Relaxed structures: I-42d MgGeP2(001) on Fm-3m SrO(100)

2 cells of MgGeP2(001) on 5 of SrO(100), with [110] along [01-3]; the film is strained by +0.2% and +0.2% in the plane and −0.2% along its normal. The learned potential PET-MAD placed the film on the substrate, for up to three pairs of terminations. DFT then relaxed up to 6 Å on each side of the interface, with the rest of the substrate held and the rest of the film rigid, and the same atoms of each slab alone.

The interface (14 Ge, 14 Mg, 35 O, 28 P and 35 Sr atoms), relaxed in r2SCAN+rVV10:
126
Lattice="3.6408 7.2816 0 -7.2816 3.6408 0 0 0 50.4" pbc="T T F"
Sr 0 0 7.048
Sr -3.641 3.641 7.048
Sr 0 3.641 7.048
Sr -3.641 7.282 7.048
Sr 0 7.282 7.048
O -1.821 1.816 7.119
O -5.462 5.457 7.119
O -1.822 5.457 7.119
O 1.819 5.457 7.119
O -1.822 9.098 7.119
O -0.001 0.001 9.6
Sr -1.82 1.822 9.598
O -3.642 3.642 9.6
O -0.001 3.642 9.6
Sr -5.461 5.463 9.598
Sr -1.82 5.463 9.598
Sr 1.821 5.463 9.598
O -3.642 7.283 9.6
O -0.001 7.283 9.6
Sr -1.82 9.104 9.598
Sr 0 0 12.18
O -1.82 1.82 12.18
Sr -3.641 3.641 12.18
Sr 0 3.641 12.18
O -5.461 5.461 12.18
O -1.82 5.461 12.18
O 1.82 5.461 12.18
Sr -3.641 7.282 12.18
Sr 0 7.282 12.18
O -1.82 9.102 12.18
O 0 0 14.754
Sr -1.82 1.82 14.754
O -3.641 3.641 14.754
O 0 3.641 14.754
Sr -5.461 5.461 14.754
Sr -1.82 5.461 14.754
Sr 1.82 5.461 14.754
O -3.641 7.282 14.754
O 0 7.282 14.754
Sr -1.82 9.102 14.754
Sr 0 0 17.329
O -1.82 1.82 17.329
Sr -3.641 3.641 17.329
Sr 0 3.641 17.329
O -5.461 5.461 17.329
O -1.82 5.461 17.329
O 1.82 5.461 17.329
Sr -3.641 7.282 17.329
Sr 0 7.282 17.329
O -1.82 9.102 17.329
Sr -1.815 1.808 19.893
O -3.623 3.649 19.927
O -0.026 3.629 19.944
Sr -1.819 5.445 19.899
Sr 1.809 5.449 19.872
Sr -5.45 5.455 19.901
O -0.017 7.247 19.931
O -3.621 7.251 19.934
Sr -1.826 9.077 19.877
O -3.636 10.911 19.898
O 1.753 5.414 22.27
O -1.793 9.043 22.307
O -1.823 1.778 22.351
O -5.449 5.444 22.375
Sr -3.744 3.516 22.467
Sr 0.063 3.514 22.531
Sr -7.269 3.641 22.454
O -1.787 5.421 22.529
Sr 0.082 7.292 22.496
Sr -3.706 7.408 22.511
P -2.044 5.291 24.21
P 2.808 5.803 25.022
Mg -3.727 5.842 26.027
Ge -1.246 4.681 26.297
Mg 1.715 7.648 26.271
Ge -2.829 9.663 26.458
P -1.148 2.494 27.295
P -5.205 4.131 27.325
P 0.301 5.979 27.488
P -2.991 7.725 27.604
Ge 0.449 1.506 28.724
Mg -3.167 3.246 28.668
Mg 2.261 5.062 28.777
Ge -1.272 6.903 28.902
P 1.428 3.099 30.115
P -2.319 5.206 30.11
P 3.154 7.084 30.061
P -0.364 8.614 30.145
Mg -0.435 4.171 31.431
Ge -4.075 5.991 31.434
Ge 1.386 7.811 31.434
Mg -2.255 9.633 31.431
P -1.513 2.299 32.751
P -4.817 4.221 32.752
P 0.644 6.042 32.752
P -3.333 7.76 32.751
Mg 0.475 1.441 34.069
Ge -3.163 3.261 34.076
Ge 2.298 5.082 34.076
Mg -1.345 6.902 34.069
P 1.331 3.427 35.393
P -2.199 4.915 35.393
P 3.262 6.736 35.393
P -0.489 8.888 35.393
Ge -0.434 4.17 36.715
Mg -4.076 5.992 36.712
Mg 1.385 7.812 36.712
Ge -2.255 9.632 36.715
P -1.196 2.4 38.008
P -3.016 7.861 38.008
P -5.122 4.103 38.062
P 0.34 5.923 38.062
Ge 0.463 1.461 39.312
Ge -1.357 6.922 39.312
Mg -3.133 3.211 39.417
Mg 2.328 5.032 39.417
P -2.274 5.27 40.665
P 3.187 7.091 40.665
P 1.347 3.08 40.762
P -0.474 8.542 40.762
Ge -4.259 5.486 41.803
Ge 1.202 7.306 41.803
Mg -0.352 4.52 42.145
Mg -2.172 9.981 42.145
P -4.192 4.07 43.434
P 1.269 5.891 43.434

The strained slab of I-42d MgGeP2(001) alone (14 Ge, 14 Mg and 28 P atoms), relaxed in r2SCAN+rVV10:
56
Lattice="3.6408 7.2816 0 -7.2816 3.6408 0 0 0 32" pbc="T T F"
P -2.52 4.132 6.766
P -4.29 9.422 6.801
Mg -3.796 5.962 7.871
Mg 1.697 7.582 7.938
Ge -0.992 4.211 8.275
Ge -2.757 9.653 8.305
P -5.197 4.125 9.265
P 0.254 5.882 9.319
P -1.184 2.223 9.417
P -2.968 7.707 9.496
Mg -3.244 3.14 10.613
Mg 2.227 4.943 10.655
Ge 0.487 1.327 10.769
Ge -1.311 6.782 10.813
P -2.326 5.078 12.043
P 3.136 6.91 12.036
P 1.433 2.991 12.078
P -0.373 8.469 12.082
Mg -0.438 4.051 13.387
Ge -4.078 5.87 13.39
Ge 1.384 7.69 13.39
Mg -2.258 9.512 13.387
P -1.516 2.178 14.707
P -4.82 4.1 14.708
P 0.641 5.921 14.708
P -3.336 7.639 14.707
Mg 0.473 1.32 16.025
Ge -3.166 3.14 16.032
Ge 2.296 4.96 16.032
Mg -1.347 6.781 16.025
P 1.329 3.306 17.349
P -2.202 4.794 17.349
P 3.26 6.615 17.349
P -0.492 8.767 17.349
Ge -0.437 4.049 18.671
Mg -4.078 5.871 18.668
Mg 1.383 7.691 18.668
Ge -2.257 9.511 18.671
P -1.198 2.279 19.963
P -5.124 3.982 20.018
P 0.337 5.802 20.018
P -3.018 7.74 19.963
Ge 0.461 1.34 21.268
Ge -1.36 6.801 21.268
Mg -3.135 3.09 21.373
Mg 2.326 4.911 21.373
P -2.277 5.149 22.62
P 3.184 6.97 22.62
P 1.344 2.959 22.718
P -0.476 8.421 22.718
Ge -4.261 5.365 23.759
Ge 1.2 7.185 23.759
Mg -0.354 4.399 24.101
Mg -2.175 9.86 24.101
P -4.195 3.949 25.39
P 1.266 5.77 25.39
